Relaxed structures from a DFT study of these cases:
- a Si vacancy with added 2 H near the interface of SiO2 on 4H-SiC(11-20)
- a Si vacancy near the interface of SiO2 on 4H-SiC(11-20)

They can include metastable forms and reference structures, such as a clean host or a free molecule. Learned potentials proposed many of the starting structures, and made any amorphous part.

A periodic cell (C80H6O57Si105, charge -1, net moment 1 μB), relaxed in r2SCAN:
248
Lattice="10.6618 0 0 0 10.0772 0 0.455 0.5969 26.1351" pbc="T T T"
C 8.102 2.115 0.515
Si 2.804 0.157 0.618
C 2.824 2.08 0.58
C 6.418 9.521 0.612
Si 8.119 0.212 0.71
Si 4.571 5.19 0.717
C 4.551 7.079 0.655
C 10.049 7.223 0.734
Si 6.343 7.625 0.66
Si 1.019 2.636 0.768
Si 6.329 2.726 0.765
C 0.932 4.533 0.771
C 6.336 4.598 0.808
Si 9.919 5.354 0.779
C 1.085 9.515 0.75
Si 1.174 7.671 0.885
Si 9.019 2.731 2.135
Si 0.125 0.173 2.223
Si 5.447 0.151 2.161
Si 3.696 2.67 2.184
C 3.683 4.554 2.233
C 7.269 7.109 2.215
Si 3.718 7.714 2.25
Si 9.046 7.773 2.232
C 3.673 9.618 2.189
C 9.013 9.66 2.222
C 5.461 2.04 2.251
C 0.118 2.057 2.256
C 9.026 4.622 2.257
Si 1.91 5.164 2.286
Si 7.248 5.225 2.305
C 1.981 7.035 2.365
Si 2.8 0.169 3.748
C 2.792 2.061 3.734
C 8.132 2.09 3.712
C 6.356 9.617 3.719
Si 8.127 0.197 3.757
Si 1.01 2.682 3.795
Si 6.349 2.684 3.782
C 1.015 4.564 3.811
C 6.347 4.574 3.805
Si 4.576 5.201 3.781
Si 9.908 5.214 3.802
C 4.61 7.101 3.77
C 9.914 7.117 3.776
Si 1.035 7.721 3.823
Si 6.378 7.733 3.765
C 1.026 9.611 3.758
Si 0.131 0.17 5.31
Si 5.463 0.169 5.287
C 0.126 2.061 5.32
C 5.462 2.061 5.309
Si 3.683 2.685 5.294
Si 9.014 2.696 5.293
C 3.685 4.575 5.31
C 9.017 4.583 5.316
Si 1.91 5.204 5.34
Si 7.241 5.208 5.336
C 1.921 7.101 5.343
C 7.252 7.106 5.304
Si 3.698 7.725 5.311
Si 9.023 7.735 5.317
C 3.687 9.615 5.287
C 9.012 9.627 5.293
Si 2.796 0.17 6.839
Si 8.127 0.175 6.843
C 2.792 2.064 6.828
C 8.125 2.068 6.83
C 4.583 7.102 6.838
C 9.913 7.107 6.845
Si 6.359 7.728 6.848
C 1.018 9.618 6.846
C 6.35 9.617 6.827
Si 1.013 2.69 6.867
Si 6.348 2.689 6.857
C 1.019 4.577 6.864
C 6.35 4.578 6.86
Si 4.576 5.206 6.856
Si 9.905 5.209 6.861
Si 1.025 7.729 6.871
C 5.455 2.065 8.388
C 10.786 2.069 8.404
Si 3.678 2.689 8.378
Si 9.007 2.7 8.393
C 3.678 4.577 8.382
C 9.026 4.585 8.374
Si 1.903 5.208 8.41
Si 7.25 5.204 8.403
C 1.915 7.106 8.397
C 7.249 7.103 8.377
Si 3.691 7.726 8.379
Si 9.026 7.724 8.393
C 3.682 9.615 8.373
C 9.014 9.615 8.373
Si 5.459 10.248 8.38
Si 10.787 10.253 8.395
C 2.786 2.062 9.903
C 8.114 2.051 9.916
Si 6.35 2.696 9.938
C 1.023 4.582 9.944
C 6.341 4.582 9.927
Si 4.584 5.205 9.921
C 4.588 7.1 9.897
C 9.919 7.104 9.921
Si 1.021 7.731 9.936
Si 6.367 7.724 9.92
C 1.011 9.625 9.931
C 6.342 9.614 9.914
Si 2.788 10.247 9.92
Si 8.119 10.254 9.914
Si 1.008 2.7 9.96
Si 9.888 5.193 9.976
Si 3.669 2.688 11.438
C 8.982 4.545 11.388
C 7.281 7.106 11.442
Si 3.703 7.714 11.429
C 9.003 9.633 11.446
C 5.445 2.07 11.48
C 10.771 2.087 11.512
Si 9.001 2.744 11.463
C 3.702 4.569 11.454
Si 1.919 5.221 11.475
Si 7.3 5.193 11.466
C 1.928 7.113 11.461
Si 9.05 7.747 11.456
C 3.679 9.605 11.453
Si 5.444 10.255 11.456
Si 10.778 10.272 11.477
C 2.741 2.037 12.92
H 9.996 6.141 12.889
C 4.648 7.041 12.902
C 8.081 2.044 13.001
Si 6.335 2.696 13.039
C 6.375 4.576 13.028
Si 4.603 5.162 13.004
C 9.969 7.223 13.011
Si 6.388 7.736 12.95
Si 1.085 7.768 13.016
C 1.01 9.64 13.014
C 6.305 9.629 12.989
Si 2.772 10.243 12.991
Si 8.084 10.234 12.982
Si 1.004 2.731 13.066
C 1.302 4.564 13.079
H 9.328 4.801 13.555
Si 3.57 2.607 14.44
Si 3.862 7.689 14.401
Si 8.948 2.701 14.472
Si 7.264 5.295 14.521
C 2.083 7.22 14.543
C 7.261 7.16 14.505
Si 9.022 7.71 14.536
C 3.727 9.53 14.484
C 8.982 9.567 14.473
Si 10.695 10.223 14.514
C 5.357 2.045 14.571
C 10.711 2.039 14.593
C 3.747 4.509 14.608
C 8.968 4.555 14.562
Si 2.014 5.34 14.623
Si 5.454 10.228 14.58
H 8.492 9.964 15.368
H 2.876 2.1 15.641
O 4.756 7.277 15.747
O 0.963 5.064 15.832
O 3.058 9.498 15.811
O 6.202 9.472 15.843
O 5.501 2.704 15.884
O 6.416 5.045 15.904
Si 10.013 5.302 15.897
O 9.702 6.917 15.855
O 0.556 9.471 15.873
O 8.464 2.277 16.011
O 0.351 2.43 16
Si 4.991 4.286 16
Si 6.298 7.823 15.968
Si 1.787 8.421 15.957
Si 9.7 2.799 16.951
O 9.614 4.418 17.227
O 4.337 4.6 17.44
O 6.933 7.498 17.438
O 1.668 7.623 17.354
O 9.722 2.068 18.365
Si 1.736 7.789 18.948
Si 7.162 8.133 18.916
Si 4.551 4.261 18.989
O 8.609 8.879 18.983
O 3.32 8.005 19.235
O 5.857 9.075 19.159
O 4.042 2.775 19.289
O 6.117 4.331 19.366
O 0.641 8.919 19.369
O 3.666 10.405 19.64
O 1.396 6.468 19.837
Si 9.323 2.111 19.919
O 3.729 5.275 19.918
Si 4.405 9.015 19.861
Si 9.84 9.209 20.006
O 7.768 2.451 20.146
Si 3.302 1.738 20.247
O 1.717 2.026 20.246
O 7.189 7.094 20.153
O 9.69 0.659 20.485
Si 6.88 3.695 20.643
O 10.159 3.203 20.764
Si 2.455 5.702 20.803
Si 0.988 2.986 21.322
O 7.747 4.865 21.326
O 1.721 4.418 21.438
O 9.728 8.391 21.389
O 4.609 8.645 21.422
Si 7.175 6.348 21.586
O 3.722 1.781 21.805
O 5.818 3.242 21.753
O 3.018 6.617 22.023
O 5.657 6.344 22.165
Si 4.415 7.362 22.387
Si 5.006 2.207 22.667
O 8.108 6.997 22.738
O 1.021 2.288 22.794
Si 8.989 8.347 22.817
O 5.905 0.92 22.983
O 7.994 9.576 23.126
Si 7.197 0.659 23.92
O 8.081 2.025 23.922
O 4.417 7.886 23.912
O 4.54 2.901 24.036
O 10.045 3.768 24.045
O 10.134 8.275 23.965
Si 0.862 3.127 24.166
O 2.228 4.017 24.339
O 7.595 4.56 24.429
Si 8.646 3.301 24.745
Si 3.642 3.664 25.124
Si 3.965 8.349 25.381
Si 10.303 8.978 25.405
O 6.477 10.47 25.376
O 4.32 5.095 25.526
Si 7.768 5.793 25.501
O 7.448 7.418 25.46
O 0.968 9.954 25.521
O 3.873 9.989 25.476
O 9.148 10.113 25.52
O 0.761 2.448 25.636
H 6.016 2.885 25.734
O 9.379 5.653 25.671
O 2.474 7.743 25.698
H 1.915 5.526 26.037

A periodic cell (C80H6O57Si105, charge -1, net moment 1 μB), relaxed in r2SCAN:
248
Lattice="10.6618 0 0 0 10.0772 0 0.455 0.5969 26.1351" pbc="T T T"
C 8.102 2.118 0.52
Si 2.803 0.159 0.621
C 2.824 2.082 0.582
C 6.417 9.524 0.615
Si 8.118 0.215 0.714
Si 4.569 5.193 0.72
C 4.55 7.082 0.659
C 10.048 7.226 0.738
Si 6.342 7.628 0.663
Si 1.019 2.638 0.768
Si 6.328 2.729 0.768
C 0.931 4.534 0.775
C 6.335 4.601 0.812
Si 9.919 5.356 0.784
C 1.084 9.518 0.754
Si 1.173 7.673 0.888
Si 9.019 2.733 2.138
Si 0.125 0.175 2.225
Si 5.447 0.154 2.164
Si 3.695 2.672 2.187
C 3.683 4.556 2.237
C 7.268 7.112 2.219
Si 9.045 7.775 2.235
C 3.673 9.621 2.193
C 9.013 9.663 2.226
C 5.46 2.042 2.255
C 0.118 2.06 2.259
C 9.025 4.625 2.264
Si 1.909 5.166 2.289
Si 7.247 5.228 2.308
Si 3.717 7.717 2.252
C 1.98 7.037 2.369
C 2.792 2.063 3.737
C 8.132 2.092 3.717
C 6.355 9.62 3.723
Si 2.799 0.171 3.751
Si 8.126 0.199 3.761
Si 1.01 2.684 3.797
Si 6.349 2.686 3.785
C 1.015 4.566 3.816
C 6.347 4.577 3.81
Si 4.575 5.203 3.785
Si 9.907 5.217 3.808
C 4.609 7.103 3.774
C 9.913 7.119 3.781
Si 1.034 7.723 3.827
Si 6.378 7.736 3.768
C 1.026 9.613 3.762
Si 0.131 0.172 5.314
Si 5.463 0.171 5.29
C 0.126 2.063 5.324
C 5.462 2.064 5.313
Si 3.682 2.687 5.297
Si 9.014 2.698 5.297
C 3.685 4.577 5.315
C 9.016 4.585 5.327
Si 1.91 5.206 5.344
Si 7.239 5.211 5.34
C 1.92 7.103 5.347
C 7.251 7.108 5.309
Si 3.698 7.728 5.314
Si 9.022 7.738 5.321
C 3.687 9.617 5.291
C 9.011 9.629 5.297
Si 2.796 0.171 6.843
Si 8.127 0.177 6.847
C 2.792 2.066 6.832
C 8.125 2.071 6.835
C 4.582 7.104 6.843
C 1.018 9.62 6.85
C 6.349 9.619 6.831
Si 1.014 2.69 6.871
Si 6.347 2.691 6.861
C 1.019 4.579 6.871
C 6.351 4.58 6.865
Si 4.575 5.208 6.861
Si 9.907 5.213 6.868
C 9.912 7.11 6.852
Si 1.026 7.731 6.876
Si 6.358 7.73 6.851
C 5.455 2.067 8.392
C 10.787 2.071 8.408
Si 3.678 2.689 8.383
Si 9.01 2.698 8.397
C 3.679 4.578 8.387
C 9.022 4.586 8.391
Si 1.905 5.21 8.415
Si 7.244 5.21 8.409
C 1.914 7.108 8.402
C 7.248 7.107 8.381
Si 3.691 7.728 8.385
Si 9.024 7.729 8.397
C 3.681 9.617 8.377
C 9.013 9.618 8.378
Si 5.458 10.249 8.385
Si 10.788 10.254 8.4
C 2.786 2.062 9.907
C 8.116 2.058 9.916
Si 6.347 2.696 9.944
C 6.342 4.583 9.928
Si 4.58 5.205 9.929
C 4.586 7.1 9.901
C 9.917 7.111 9.928
Si 1.026 7.733 9.945
Si 6.362 7.727 9.925
C 1.01 9.626 9.935
C 6.342 9.617 9.918
Si 2.788 10.247 9.926
Si 8.118 10.254 9.92
Si 1.008 2.697 9.966
C 1.025 4.583 9.954
Si 9.909 5.215 9.965
C 8.929 4.519 11.35
Si 3.675 2.684 11.443
C 7.273 7.11 11.448
Si 3.701 7.714 11.437
C 5.448 2.069 11.481
C 10.777 2.088 11.522
Si 8.996 2.697 11.485
C 3.703 4.566 11.458
Si 1.939 5.213 11.487
Si 7.247 5.206 11.488
C 1.927 7.107 11.465
Si 9.039 7.759 11.465
C 3.678 9.603 11.456
C 8.999 9.641 11.45
Si 5.443 10.255 11.463
Si 10.779 10.269 11.487
C 2.759 2.026 12.921
C 4.645 7.039 12.907
C 8.079 2.042 12.999
Si 6.337 2.696 13.045
C 6.359 4.573 13.026
Si 4.598 5.159 13.014
H 9.833 6.157 12.993
C 9.943 7.24 13.013
Si 6.383 7.741 12.964
Si 1.073 7.755 13.022
C 1.005 9.632 13.018
C 6.3 9.632 12.994
Si 2.772 10.236 12.997
Si 8.079 10.239 12.997
Si 1.042 2.718 13.076
C 1.222 4.582 13.075
H 10.835 4.878 13.121
Si 3.579 2.598 14.449
Si 8.971 2.766 14.438
Si 3.856 7.686 14.406
C 8.963 4.575 14.523
Si 7.309 5.291 14.5
C 2.079 7.211 14.54
C 7.256 7.168 14.506
Si 9.008 7.731 14.548
C 3.724 9.527 14.489
C 8.975 9.586 14.488
Si 10.69 10.233 14.519
C 5.367 2.044 14.579
C 10.729 2.046 14.582
C 3.742 4.5 14.61
Si 2.021 5.322 14.618
Si 5.453 10.226 14.593
H 8.491 10.002 15.378
H 2.882 2.084 15.643
O 0.952 5.064 15.807
Si 9.991 5.302 15.845
O 9.703 6.929 15.846
O 4.743 7.273 15.752
O 3.051 9.49 15.812
O 5.505 2.71 15.887
O 6.404 5.072 15.873
O 0.553 9.47 15.872
O 6.194 9.463 15.851
O 8.485 2.278 15.973
O 0.364 2.431 15.991
Si 5 4.296 15.994
Si 6.29 7.81 15.97
Si 1.777 8.412 15.956
Si 9.702 2.812 16.925
O 9.628 4.428 17.205
O 4.344 4.602 17.436
O 6.923 7.491 17.444
O 1.666 7.619 17.355
O 9.718 2.08 18.344
Si 1.732 7.789 18.949
Si 7.157 8.134 18.916
Si 4.553 4.262 18.986
O 8.605 8.878 18.98
O 3.317 8.003 19.238
O 5.854 9.078 19.161
O 4.061 2.769 19.286
O 6.114 4.35 19.374
O 0.639 8.921 19.366
O 3.658 10.403 19.649
O 1.39 6.474 19.844
Si 9.323 2.12 19.897
O 3.715 5.264 19.915
Si 4.402 9.014 19.863
Si 9.837 9.216 19.999
O 7.768 2.461 20.133
Si 3.307 1.744 20.245
O 1.724 2.042 20.242
O 7.187 7.101 20.159
O 9.688 0.668 20.467
Si 6.884 3.703 20.641
O 10.157 3.207 20.753
Si 2.45 5.702 20.805
Si 0.983 2.993 21.317
O 7.752 4.87 21.329
O 1.71 4.426 21.45
O 9.726 8.406 21.389
O 4.61 8.644 21.425
Si 7.178 6.351 21.589
O 3.723 1.793 21.805
O 5.829 3.243 21.757
O 3.022 6.614 22.024
O 5.66 6.345 22.173
Si 4.416 7.361 22.388
Si 5.009 2.214 22.666
O 8.111 7.001 22.74
O 1.015 2.291 22.791
Si 8.989 8.353 22.816
O 5.9 0.922 22.989
O 7.992 9.579 23.133
Si 7.193 0.663 23.923
O 8.078 2.027 23.928
O 4.416 7.886 23.915
O 4.544 2.909 24.037
O 10.134 8.28 23.967
O 10.044 3.772 24.05
Si 0.861 3.128 24.164
O 2.227 4.017 24.341
O 7.594 4.562 24.434
Si 8.645 3.304 24.747
Si 3.642 3.667 25.124
Si 3.964 8.35 25.382
Si 10.302 8.98 25.407
O 6.476 10.473 25.381
O 4.316 5.098 25.532
Si 7.767 5.796 25.504
O 7.447 7.421 25.464
O 0.969 9.955 25.525
O 3.872 9.99 25.48
O 9.149 10.116 25.526
O 0.761 2.45 25.636
H 6.015 2.887 25.738
O 9.377 5.655 25.678
O 2.473 7.744 25.703
H 1.913 5.529 26.041

A periodic cell (C80H6O57Si105), relaxed in r2SCAN:
248
Lattice="10.6618 0 0 0 10.0772 0 0.455 0.5969 26.1351" pbc="T T T"
C 8.108 2.117 0.516
Si 2.809 0.159 0.614
C 2.831 2.081 0.579
C 6.423 9.523 0.609
Si 8.124 0.215 0.706
Si 4.577 5.192 0.713
C 4.557 7.082 0.655
C 10.054 7.225 0.734
Si 6.348 7.628 0.656
C 1.09 9.517 0.749
Si 1.026 2.638 0.764
Si 6.335 2.728 0.762
C 0.938 4.534 0.771
C 6.342 4.6 0.807
Si 9.926 5.356 0.776
Si 1.179 7.673 0.881
Si 9.026 2.733 2.13
Si 0.13 0.176 2.217
Si 5.453 0.154 2.156
Si 3.703 2.672 2.179
C 3.69 4.556 2.233
C 7.275 7.112 2.215
Si 3.724 7.717 2.245
Si 9.051 7.775 2.227
C 3.679 9.621 2.189
C 9.018 9.662 2.222
C 5.467 2.042 2.252
C 0.125 2.06 2.257
C 9.032 4.624 2.26
Si 1.917 5.167 2.28
Si 7.254 5.228 2.3
C 1.987 7.037 2.365
Si 2.805 0.171 3.742
C 2.799 2.064 3.734
C 8.139 2.092 3.714
C 6.361 9.62 3.719
Si 8.132 0.199 3.752
Si 1.017 2.684 3.789
Si 6.356 2.686 3.777
C 1.022 4.566 3.811
C 6.355 4.576 3.807
Si 4.583 5.203 3.776
Si 9.916 5.217 3.797
C 4.616 7.103 3.77
C 9.92 7.119 3.777
Si 1.041 7.723 3.817
Si 6.384 7.736 3.76
C 1.032 9.613 3.758
Si 0.138 0.172 5.303
Si 5.469 0.171 5.281
C 0.133 2.063 5.32
C 5.469 2.064 5.311
Si 3.69 2.687 5.288
Si 9.022 2.697 5.287
C 3.694 4.578 5.312
C 9.024 4.584 5.322
Si 1.919 5.207 5.331
Si 7.248 5.212 5.331
C 1.927 7.103 5.343
C 7.258 7.109 5.306
Si 3.705 7.728 5.304
Si 9.029 7.738 5.311
C 3.693 9.617 5.287
C 9.018 9.629 5.294
Si 2.803 0.172 6.832
Si 8.132 0.175 6.836
C 2.8 2.066 6.829
C 8.131 2.07 6.833
Si 4.585 5.21 6.85
C 4.589 7.105 6.839
C 9.919 7.11 6.848
Si 6.364 7.731 6.842
C 1.025 9.62 6.845
C 6.355 9.62 6.829
Si 1.022 2.69 6.858
Si 6.354 2.691 6.853
C 1.03 4.578 6.863
C 6.359 4.58 6.864
Si 9.919 5.215 6.851
Si 1.034 7.732 6.865
C 5.463 2.068 8.392
C 10.792 2.069 8.402
Si 3.684 2.689 8.373
Si 9.017 2.695 8.384
C 3.695 4.578 8.385
C 9.029 4.582 8.378
Si 1.92 5.212 8.396
Si 7.255 5.213 8.397
C 1.922 7.108 8.397
C 7.254 7.107 8.381
Si 3.698 7.73 8.374
Si 9.03 7.729 8.386
C 3.687 9.618 8.374
C 9.018 9.618 8.375
Si 5.464 10.249 8.376
Si 10.794 10.252 8.387
C 2.789 2.062 9.902
C 8.117 2.054 9.913
Si 1.014 2.693 9.949
Si 6.348 2.691 9.94
C 1.036 4.58 9.933
C 6.363 4.58 9.936
Si 4.585 5.213 9.922
Si 9.928 5.215 9.935
C 4.593 7.103 9.9
C 9.924 7.108 9.924
Si 1.032 7.735 9.931
Si 6.369 7.729 9.918
C 1.015 9.625 9.93
C 6.345 9.618 9.918
Si 2.793 10.246 9.915
Si 8.123 10.245 9.912
C 8.957 4.504 11.314
Si 3.666 2.686 11.435
Si 3.704 7.717 11.432
C 9.004 9.634 11.45
C 5.444 2.072 11.483
C 10.776 2.077 11.508
Si 9.006 2.68 11.473
C 3.706 4.568 11.456
Si 1.917 5.225 11.463
Si 7.262 5.22 11.493
C 1.928 7.114 11.462
C 7.28 7.113 11.452
Si 9.05 7.753 11.458
C 3.678 9.607 11.455
Si 5.443 10.255 11.458
Si 10.784 10.261 11.475
C 2.74 2.036 12.916
H 10.01 6.147 12.924
C 4.644 7.043 12.907
C 8.077 2.042 13.005
Si 6.327 2.695 13.043
C 1.279 4.551 13.046
C 6.367 4.578 13.037
Si 4.59 5.166 13.011
C 9.959 7.226 13.017
Si 6.381 7.744 12.965
Si 1.083 7.77 13.018
C 1.006 9.639 13.015
C 6.3 9.633 12.994
Si 2.768 10.239 12.992
Si 8.079 10.227 12.99
Si 0.996 2.723 13.064
H 9.333 4.831 13.59
Si 3.56 2.605 14.442
Si 3.854 7.689 14.408
Si 8.942 2.698 14.483
Si 7.242 5.304 14.541
C 2.073 7.219 14.542
C 7.251 7.165 14.516
Si 9.011 7.714 14.549
C 3.717 9.532 14.489
C 8.977 9.569 14.48
Si 10.691 10.222 14.519
C 5.349 2.049 14.573
C 10.706 2.041 14.596
C 3.723 4.507 14.598
C 8.943 4.554 14.567
Si 1.986 5.345 14.612
Si 5.445 10.23 14.589
H 8.488 9.97 15.376
H 2.862 2.097 15.638
O 4.747 7.279 15.75
O 0.94 5.052 15.814
O 3.05 9.493 15.811
O 6.194 9.477 15.847
O 5.478 2.707 15.884
O 6.385 5.046 15.908
Si 9.995 5.301 15.91
O 9.693 6.915 15.858
O 0.55 9.468 15.874
O 8.457 2.275 16.014
O 0.343 2.428 15.999
Si 4.96 4.288 16.016
Si 6.286 7.829 15.986
Si 1.778 8.415 15.97
Si 9.694 2.79 16.964
O 9.6 4.412 17.227
O 4.303 4.596 17.446
O 6.93 7.498 17.443
O 1.658 7.61 17.356
O 9.726 2.059 18.37
Si 7.155 8.137 18.928
Si 4.536 4.254 19.001
Si 1.73 7.784 18.957
O 8.604 8.878 18.981
O 3.317 7.999 19.225
O 5.847 9.076 19.152
O 4.037 2.763 19.286
O 6.106 4.33 19.354
O 0.634 8.915 19.363
O 3.648 10.396 19.642
O 1.389 6.465 19.843
Si 9.317 2.105 19.928
O 3.716 5.265 19.929
Si 4.397 9.011 19.862
Si 9.835 9.203 20.01
O 7.761 2.452 20.129
O 1.711 2.03 20.248
O 7.18 7.097 20.159
Si 3.293 1.732 20.252
O 9.682 0.652 20.489
Si 6.873 3.695 20.633
O 10.15 3.198 20.77
Si 2.443 5.698 20.817
Si 0.98 2.983 21.329
O 7.741 4.863 21.316
O 9.725 8.381 21.388
O 4.606 8.637 21.419
O 1.706 4.418 21.451
Si 7.17 6.343 21.591
O 5.811 3.238 21.741
O 3.717 1.777 21.807
O 3.012 6.617 22.03
O 5.651 6.337 22.167
Si 4.412 7.357 22.389
Si 5.006 2.205 22.663
O 8.105 6.99 22.742
O 1.019 2.279 22.798
Si 8.988 8.34 22.819
O 5.907 0.919 22.98
O 7.997 9.572 23.128
Si 7.198 0.659 23.916
O 8.084 2.023 23.922
O 4.423 7.886 23.912
O 4.548 2.903 24.034
O 10.05 3.769 24.047
O 10.136 8.27 23.965
Si 0.865 3.123 24.167
O 2.231 4.013 24.34
O 7.598 4.56 24.428
Si 8.65 3.301 24.739
Si 3.648 3.666 25.119
Si 3.97 8.35 25.378
Si 10.308 8.978 25.401
O 6.481 10.471 25.376
O 4.323 5.097 25.527
Si 7.774 5.795 25.497
O 7.455 7.42 25.46
O 0.976 9.953 25.52
O 3.878 9.99 25.476
O 9.156 10.114 25.52
O 0.763 2.447 25.639
H 6.019 2.882 25.735
O 9.383 5.653 25.673
O 2.481 7.743 25.7
H 1.92 5.527 26.036

A periodic cell (C80H6O57Si105), relaxed in r2SCAN:
248
Lattice="10.6618 0 0 0 10.0772 0 0.455 0.5969 26.1351" pbc="T T T"
C 8.101 2.122 0.525
Si 2.802 0.164 0.622
C 2.821 2.086 0.588
C 6.416 9.527 0.617
Si 8.117 0.22 0.715
Si 4.569 5.196 0.721
C 4.549 7.085 0.661
C 10.047 7.229 0.742
Si 6.341 7.632 0.663
Si 1.017 2.641 0.771
Si 6.328 2.732 0.77
C 0.93 4.537 0.782
C 6.334 4.604 0.818
Si 9.919 5.36 0.789
C 1.084 9.521 0.758
Si 1.173 7.677 0.889
Si 9.018 2.737 2.14
Si 0.123 0.179 2.226
Si 5.446 0.157 2.163
Si 3.695 2.676 2.188
C 3.682 4.559 2.242
C 7.267 7.115 2.223
Si 9.044 7.778 2.235
C 3.672 9.624 2.197
C 9.012 9.666 2.231
C 5.459 2.046 2.26
C 0.117 2.063 2.265
C 9.025 4.628 2.275
Si 1.909 5.17 2.292
Si 7.246 5.231 2.31
Si 3.716 7.72 2.252
C 1.98 7.04 2.374
C 2.792 2.066 3.743
C 8.131 2.095 3.724
C 6.355 9.623 3.727
Si 2.799 0.174 3.75
Si 8.125 0.202 3.761
Si 1.01 2.686 3.798
Si 6.349 2.689 3.785
C 1.014 4.568 3.823
C 6.347 4.579 3.816
Si 4.575 5.206 3.785
Si 9.908 5.22 3.814
C 4.609 7.106 3.778
C 9.912 7.121 3.787
Si 1.034 7.726 3.827
Si 6.377 7.739 3.767
C 1.025 9.616 3.767
Si 0.131 0.174 5.312
Si 5.462 0.173 5.287
C 0.126 2.065 5.33
C 5.462 2.066 5.318
Si 3.682 2.689 5.296
Si 9.015 2.699 5.297
C 3.685 4.579 5.321
C 9.016 4.586 5.345
Si 1.911 5.209 5.345
Si 7.239 5.215 5.341
C 7.25 7.111 5.313
Si 3.697 7.73 5.312
Si 9.021 7.739 5.32
C 3.686 9.619 5.295
C 9.011 9.631 5.302
C 1.919 7.105 5.352
Si 2.796 0.172 6.84
Si 8.126 0.177 6.844
C 2.792 2.067 6.837
C 8.125 2.073 6.842
C 4.582 7.106 6.846
Si 6.357 7.733 6.847
C 6.349 9.621 6.834
Si 1.015 2.69 6.869
Si 6.347 2.692 6.86
C 1.02 4.579 6.88
C 6.352 4.581 6.872
Si 4.575 5.211 6.86
Si 9.912 5.218 6.878
C 9.912 7.111 6.859
Si 1.027 7.733 6.875
C 1.018 9.621 6.854
C 5.454 2.067 8.396
C 10.787 2.07 8.413
Si 3.676 2.689 8.382
Si 9.012 2.693 8.394
C 3.681 4.578 8.394
C 9.017 4.583 8.421
Si 1.907 5.213 8.416
Si 7.241 5.215 8.407
C 1.914 7.108 8.406
C 7.248 7.108 8.384
Si 3.691 7.729 8.381
Si 9.023 7.73 8.394
C 3.681 9.617 8.38
C 9.013 9.619 8.382
Si 5.457 10.249 8.38
Si 10.789 10.253 8.397
C 2.784 2.062 9.911
C 8.113 2.06 9.915
Si 6.342 2.691 9.942
C 6.346 4.579 9.929
Si 4.577 5.208 9.928
C 4.586 7.1 9.904
C 9.918 7.111 9.934
Si 1.031 7.735 9.944
Si 6.36 7.73 9.919
C 1.01 9.625 9.938
C 6.341 9.619 9.92
Si 2.789 10.245 9.924
Si 8.118 10.248 9.916
Si 1.008 2.693 9.963
C 1.026 4.581 9.965
Si 9.927 5.226 9.981
Si 3.672 2.681 11.442
C 8.906 4.5 11.387
C 7.271 7.11 11.448
Si 3.702 7.714 11.436
C 8.999 9.639 11.45
C 5.444 2.066 11.482
C 10.777 2.085 11.526
Si 8.993 2.66 11.483
C 3.705 4.563 11.46
Si 1.948 5.213 11.487
Si 7.216 5.216 11.489
C 1.929 7.106 11.467
Si 9.037 7.764 11.457
C 3.677 9.602 11.458
Si 5.439 10.252 11.46
Si 10.784 10.262 11.485
C 2.761 2.023 12.926
C 4.643 7.036 12.907
C 8.063 2.024 12.98
Si 6.324 2.686 13.042
C 6.347 4.568 13.017
Si 4.587 5.159 13.014
H 9.856 6.163 12.966
C 9.947 7.243 13.004
Si 6.374 7.743 12.959
Si 1.083 7.755 13.022
C 1.009 9.63 13.018
C 6.296 9.628 12.993
Si 2.776 10.232 12.999
Si 8.071 10.223 12.989
Si 1.048 2.713 13.076
C 1.236 4.578 13.079
H 10.861 4.9 13.116
Si 8.972 2.714 14.398
Si 3.86 7.683 14.41
Si 3.58 2.594 14.456
C 8.96 4.555 14.461
Si 7.272 5.305 14.472
C 2.083 7.206 14.543
C 7.254 7.166 14.5
Si 9.004 7.739 14.529
C 3.725 9.523 14.494
C 8.975 9.586 14.483
Si 10.697 10.221 14.518
C 5.367 2.037 14.585
C 10.725 2.037 14.579
C 3.757 4.495 14.617
Si 2.047 5.32 14.618
Si 5.452 10.22 14.596
H 8.486 9.989 15.377
H 2.877 2.086 15.65
O 4.756 7.261 15.748
O 0.967 5.046 15.801
Si 10.029 5.324 15.804
O 9.713 6.928 15.811
O 3.055 9.483 15.817
O 6.203 9.46 15.849
O 8.44 2.313 15.926
O 5.499 2.69 15.897
O 6.444 5.024 15.861
O 0.555 9.461 15.87
O 0.324 2.434 15.988
Si 5.013 4.28 16.007
Si 6.295 7.811 15.981
Si 1.783 8.405 15.968
Si 9.653 2.824 16.905
O 9.546 4.453 17.106
O 4.374 4.613 17.441
O 6.943 7.475 17.435
O 1.661 7.598 17.352
O 9.645 2.137 18.332
Si 7.17 8.115 18.92
Si 4.564 4.276 19.001
Si 1.736 7.783 18.951
O 8.613 8.866 18.971
O 5.863 9.052 19.148
O 3.315 8.028 19.219
O 4.007 2.809 19.298
O 6.13 4.316 19.372
O 0.639 8.911 19.353
O 3.713 10.427 19.623
O 1.406 6.464 19.842
Si 9.313 2.131 19.908
O 3.76 5.32 19.91
Si 4.412 9.019 19.857
Si 9.842 9.212 19.993
Si 3.302 1.74 20.25
O 7.762 2.442 20.189
O 7.202 7.077 20.154
O 1.711 1.991 20.251
O 9.707 0.673 20.428
O 10.173 3.216 20.737
Si 6.876 3.693 20.669
Si 2.474 5.701 20.804
Si 0.994 2.978 21.312
O 7.745 4.861 21.349
O 1.759 4.396 21.413
O 9.729 8.421 21.39
O 4.604 8.646 21.417
Si 7.183 6.349 21.598
O 3.715 1.777 21.81
O 5.795 3.254 21.765
O 3.023 6.613 22.031
O 5.665 6.357 22.176
Si 4.417 7.368 22.391
Si 4.995 2.207 22.675
O 8.122 7.004 22.739
O 1.01 2.298 22.793
Si 8.994 8.36 22.819
O 5.902 0.925 22.988
O 7.995 9.584 23.134
Si 7.193 0.666 23.925
O 8.077 2.031 23.933
O 4.415 7.896 23.915
O 4.531 2.895 24.049
O 10.138 8.284 23.969
O 10.041 3.779 24.053
Si 0.857 3.134 24.167
O 2.222 4.024 24.345
O 7.591 4.567 24.438
Si 8.644 3.309 24.749
Si 3.636 3.67 25.128
Si 3.963 8.355 25.383
Si 10.303 8.984 25.408
O 6.475 10.475 25.383
O 4.316 5.099 25.535
Si 7.766 5.8 25.508
O 7.448 7.424 25.468
O 0.97 9.959 25.53
O 3.872 9.995 25.484
O 9.15 10.119 25.529
O 0.758 2.455 25.64
H 6.013 2.888 25.742
O 9.376 5.654 25.688
O 2.474 7.747 25.707
H 1.912 5.533 26.047
